Relaxed structures: Fm-3m NdTe(100) on Fm-3m SrSe(100)

1 cell of NdTe(100) on 1 of SrSe(100), with [01-1] along [011]; the film is strained by −1.4% and −1.4% in the plane and +0.5% along its normal. The learned potential PET-MAD placed the film on the substrate, for up to three pairs of terminations. DFT then relaxed up to 6 Å on each side of the interface, with the rest of the substrate held and the rest of the film rigid, and the same atoms of each slab alone.

The interface (4 Nd, 6 Se, 6 Sr and 4 Te atoms), relaxed in r2SCAN+rVV10:
20
Lattice="4.4203 0 0 0 4.4203 0 0 0 43.2" pbc="T T F"
Se 0.001 0.004 7.199
Sr 2.212 2.214 7.28
Sr 0.005 0.005 10.318
Se 2.211 2.214 10.343
Se 0 0 13.454
Sr 2.21 2.21 13.454
Sr 0 0 16.579
Se 2.21 2.21 16.579
Se 4.418 0 19.695
Sr 2.208 2.21 19.721
Sr 4.417 0 22.777
Se 2.206 2.211 22.894
Te 4.414 0.002 25.971
Nd 2.204 2.212 26.051
Nd 4.41 0.004 29.12
Te 2.2 2.214 29.219
Te 4.411 0.005 32.23
Nd 2.199 2.215 32.443
Nd 4.41 0.009 35.335
Te 2.2 2.218 35.827

The strained slab of Fm-3m NdTe(100) alone (4 Nd and 4 Te atoms), relaxed in r2SCAN+rVV10:
8
Lattice="4.4203 0 0 0 4.4203 0 0 0 24" pbc="T T F"
Te 4.408 0.015 6.869
Nd 2.197 2.225 7.552
Nd 4.408 0.014 10.106
Te 2.198 2.224 10.624
Te 4.409 0.013 13.531
Nd 2.197 2.223 13.744
Nd 4.408 0.017 16.636
Te 2.197 2.226 17.128
